Relaxed surfaces of SrIrO3 (Cmcm)

Miller indices refer to the conventional cell with roughly a = 3.2 Å, b = 10.2 Å, c = 7.4 Å. A slab's termination, or an adsorbate's site, needn't be the most stable one. Unless it was free, the lattice is the bulk crystal's, which may come from another functional.

A (130) slab (12 Ir, 36 O and 12 Sr atoms), relaxed in r2SCAN:
60
Lattice="6.9911 0 0 0 7.4436 0 0 0 28.444" pbc="T T F"
Sr 5.036 5.583 7.717
O 2.559 5.583 7.812
O 0.276 4.015 7.978
O 0.276 7.15 7.978
Ir 2.109 3.758 8.421
Ir 2.109 7.408 8.421
O 4.142 0.274 8.663
Sr 6.107 1.861 8.706
O 4.142 3.448 8.663
O 1.644 1.861 8.9
Sr 0.33 5.583 10.092
O 4.887 5.583 10.152
O 2.475 4.044 10.362
O 2.475 7.121 10.362
Ir 4.432 0.01 10.68
Ir 4.432 3.712 10.68
O 6.395 0.339 11.008
O 6.395 3.383 11.008
O 3.942 1.861 11.178
Sr 1.41 1.861 11.292
Sr 2.617 5.583 12.454
O 0.129 5.583 12.55
O 4.667 4.056 12.714
O 4.667 7.11 12.714
Ir 6.644 0 13.043
Ir 6.644 3.722 13.043
O 1.64 0.329 13.373
O 1.64 3.393 13.373
O 6.177 1.861 13.539
Sr 3.682 1.861 13.638
Sr 4.84 5.583 14.806
O 2.345 5.583 14.905
O 6.881 4.05 15.071
O 6.881 7.115 15.071
Ir 1.877 0 15.401
Ir 1.877 3.722 15.401
O 3.855 0.334 15.73
O 3.855 3.388 15.73
O 1.402 1.861 15.894
Sr 5.904 1.861 15.99
Sr 0.12 5.583 17.152
O 4.58 5.583 17.266
O 2.126 4.06 17.436
O 2.126 7.105 17.436
Ir 4.09 3.732 17.764
Ir 4.09 7.434 17.764
O 6.046 0.323 18.082
O 6.046 3.399 18.082
O 3.634 1.861 18.292
Sr 1.2 1.861 18.352
O 6.878 5.583 19.544
Sr 2.415 5.583 19.738
O 4.379 3.996 19.781
O 4.379 7.17 19.781
Ir 6.413 0.036 20.023
Ir 6.413 3.686 20.023
O 1.254 0.293 20.466
O 1.254 3.429 20.466
O 5.963 1.861 20.632
Sr 3.485 1.861 20.727

A (011) slab (16 Ir, 48 O and 16 Sr atoms), relaxed in r2SCAN:
80
Lattice="6.4795 0 0 3.0847 12.6268 0 0 0 26.6151" pbc="T T F"
O 3.144 8.937 7.76
O 6.384 8.937 7.76
O 4.749 11.325 7.89
O 7.989 11.325 7.89
O 3.212 5.3 8.242
O 6.452 5.3 8.242
Sr 4.778 7.338 8.71
Sr 8.018 7.338 8.71
Ir 1.6 4.229 8.823
Ir 4.84 4.229 8.823
Ir 3.13 10.481 8.76
Ir 6.37 10.481 8.76
Sr 1.629 0.981 8.971
Sr 4.869 0.981 8.971
O 3.225 2.928 9.123
O 6.464 2.928 9.123
O 4.752 9.702 9.779
O 7.992 9.702 9.779
O 3.107 12.076 9.974
O 6.346 12.076 9.974
O 1.587 4.602 10.729
O 4.827 4.602 10.729
O 3.171 7.085 10.697
O 6.41 7.085 10.697
O 1.631 1.212 11.406
O 4.87 1.212 11.406
Ir 1.556 6.299 11.713
Ir 4.795 6.299 11.713
Sr 3.135 9.502 11.762
Sr 6.375 9.502 11.762
Ir 0.016 0.028 11.893
Ir 3.256 0.028 11.893
Sr 3.22 3.122 11.901
Sr 6.46 3.122 11.901
O 4.727 11.461 12.309
O 7.966 11.461 12.309
O 3.179 5.522 12.746
O 6.419 5.522 12.746
O 4.764 7.942 12.831
O 8.004 7.942 12.831
O 3.258 0.565 13.784
O 6.498 0.565 13.784
O 1.603 2.985 13.87
O 4.843 2.985 13.87
O 3.14 9.673 14.306
O 6.38 9.673 14.306
Sr 1.562 5.386 14.715
Sr 4.802 5.386 14.715
Ir 4.766 8.48 14.722
Ir 8.006 8.48 14.722
Ir 3.226 2.208 14.902
Ir 6.466 2.208 14.902
Sr 4.731 11.632 14.853
Sr 7.971 11.632 14.853
O 3.152 7.295 15.209
O 6.391 7.295 15.209
O 1.612 1.422 15.919
O 4.851 1.422 15.919
O 3.195 3.905 15.886
O 6.435 3.905 15.886
O 4.76 9.058 16.641
O 8 9.058 16.641
O 3.114 11.433 16.836
O 6.354 11.433 16.836
O 1.558 5.58 17.492
O 4.797 5.58 17.492
Sr 3.153 7.527 17.645
Sr 6.393 7.527 17.645
Ir 3.182 4.278 17.792
Ir 6.422 4.278 17.792
Sr 3.244 1.169 17.905
Sr 6.483 1.169 17.905
Ir 4.737 10.653 17.855
Ir 7.977 10.653 17.855
O 1.57 3.207 18.373
O 4.81 3.207 18.373
O 3.117 9.809 18.726
O 6.357 9.809 18.726
O 4.723 12.198 18.855
O 7.963 12.198 18.855

A (010) slab (12 Ir, 36 O and 12 Sr atoms, net moment 0.1 μB), relaxed in r2SCAN:
60
Lattice="6.4795 0 0 0 7.4436 0 0 0 30.749" pbc="T T F"
Sr 3.273 5.583 8.01
Sr 5.096 1.861 8.143
O 3.433 0.299 9.002
O 3.433 3.423 9.003
O 0.157 0.324 9.114
O 0.158 3.398 9.112
O 5.004 5.583 9.62
O 1.759 5.583 9.671
Ir 1.762 0.019 10.261
Ir 1.762 3.703 10.26
Ir 5.039 3.761 10.296
Ir 5.039 7.404 10.296
O 1.763 1.861 10.934
O 5.034 1.861 10.952
O 0.17 4.041 11.531
O 3.385 4.052 11.476
O 0.171 7.124 11.532
O 3.386 7.113 11.476
Sr 3.397 1.861 12.833
Sr 1.773 5.583 12.784
Sr 5.014 5.582 12.826
Sr 0.157 1.861 12.859
O 1.778 0.333 14.158
O 5.01 0.334 14.157
O 1.778 3.389 14.158
O 5.01 3.388 14.158
O 0.155 5.583 14.7
O 3.386 5.583 14.702
Ir 3.393 0.001 15.375
Ir 0.157 3.723 15.374
Ir 3.393 3.721 15.375
Ir 0.157 7.442 15.374
O 0.164 1.861 16.047
O 3.395 1.861 16.049
O 1.772 4.055 16.591
O 5.019 4.055 16.592
O 1.772 7.11 16.591
O 5.019 7.11 16.591
Sr 5.016 1.861 17.923
Sr 0.153 5.583 17.916
Sr 3.392 5.583 17.89
Sr 1.777 1.861 17.965
O 3.38 0.32 19.218
O 3.379 3.402 19.217
O 0.165 0.33 19.273
O 0.164 3.391 19.273
O 1.787 5.583 19.815
O 4.995 5.582 19.797
Ir 4.991 0.039 20.453
Ir 1.788 3.74 20.488
Ir 4.991 3.682 20.453
Ir 1.788 7.425 20.489
O 1.791 1.861 21.078
O 5.025 1.861 21.129
O 3.392 4.045 21.635
O 3.391 7.12 21.637
O 0.117 4.02 21.747
O 0.117 7.145 21.746
Sr 4.933 5.583 22.606
Sr 0.276 1.861 22.739

A (131) slab (20 Ir, 60 O and 20 Sr atoms, net moment 1 μB), relaxed in r2SCAN:
100
Lattice="6.9911 0 0 2.5589 15.6194 0 0 0 27.4985" pbc="T T F"
O 6.592 14.285 6.661
Ir 7.231 14.472 8.239
O 9.065 14.191 8.557
O 2.412 2.472 9.038
O 1.499 8.06 9.074
O 3.728 0.148 9.224
Sr 1.236 0.274 9.238
Sr 7.314 4.005 9.229
O 7.146 10.314 9.174
Sr 5.049 11.753 9.182
O 4.787 4.007 9.298
Sr 6.071 8.082 9.31
Ir 4.286 2.134 9.355
Ir 2.038 9.819 9.416
O 6.304 1.697 9.491
O 4.071 9.407 9.489
O 2.588 11.672 9.455
O 7.213 13.323 9.913
O 2.495 5.325 10.021
Ir 4.317 5.536 10.42
Ir 2.221 13.382 10.376
O 6.383 5.847 10.696
O 4.221 13.606 10.718
O 4.621 1.746 11.289
O 2.413 9.56 11.319
Sr 1.443 7.168 11.419
O 3.902 7.221 11.439
O 8.691 15.058 11.36
Ir 6.608 1.37 11.507
O 7.075 3.311 11.548
Ir 4.398 9.172 11.525
O 4.87 11.113 11.548
Sr 7.316 11.181 11.541
Sr 2.525 3.284 11.558
Sr 6.156 15.014 11.567
O 1.608 0.939 11.72
O 6.399 8.764 11.725
O 4.711 4.738 12.209
O 2.446 12.512 12.22
Ir 6.669 4.95 12.601
Ir 4.429 12.729 12.611
O 1.663 5.142 13.066
O 6.416 12.971 13.051
O 4.657 8.916 13.547
O 6.864 1.102 13.554
O 6.174 6.59 13.619
O 3.957 14.378 13.642
Sr 4.847 2.618 13.734
Ir 6.651 8.491 13.748
Sr 8.477 14.348 13.719
Ir 1.854 0.68 13.763
Sr 3.667 6.563 13.763
Sr 2.592 10.448 13.783
O 2.338 2.59 13.887
O 7.109 10.424 13.872
O 3.852 0.266 13.962
O 1.646 8.079 13.958
O 6.866 4.031 14.44
O 4.662 11.828 14.458
Ir 1.842 4.226 14.903
Ir 6.641 12.068 14.896
O 3.791 4.43 15.295
O 8.618 12.282 15.287
O 2.117 0.41 15.788
O 6.907 8.235 15.791
Sr 4.912 9.776 15.941
Ir 4.109 0.011 15.984
O 1.429 5.858 15.952
Sr 5.983 5.893 15.951
Ir 1.902 7.804 15.999
Sr 3.749 13.609 15.97
O 6.199 13.692 15.957
O 4.602 1.943 16.064
Sr 7.066 2.007 16.089
O 2.379 9.732 16.138
O 3.882 7.422 16.214
O 8.651 15.242 16.188
O 2.12 3.326 16.811
O 6.843 11.189 16.786
Ir 4.192 3.638 17.088
Ir 8.845 11.408 17.135
O 6.012 3.842 17.484
O 3.855 11.465 17.595
O 2.204 7.477 18.006
O 6.995 15.389 18.016
Ir 4.236 7.048 18.144
O 8.488 13.124 18.057
Ir 9.03 14.973 18.093
Sr 2.436 1.097 18.209
O 3.718 5.165 18.192
Sr 1.194 5.175 18.282
Sr 7.271 8.886 18.282
O 4.784 9.022 18.282
Sr 6.023 13.036 18.321
O 3.922 14.482 18.337
O 7.011 1.115 18.426
O 6.119 6.685 18.46
O 2.003 10.592 18.951
Ir 3.84 10.316 19.27
O 4.484 10.494 20.847
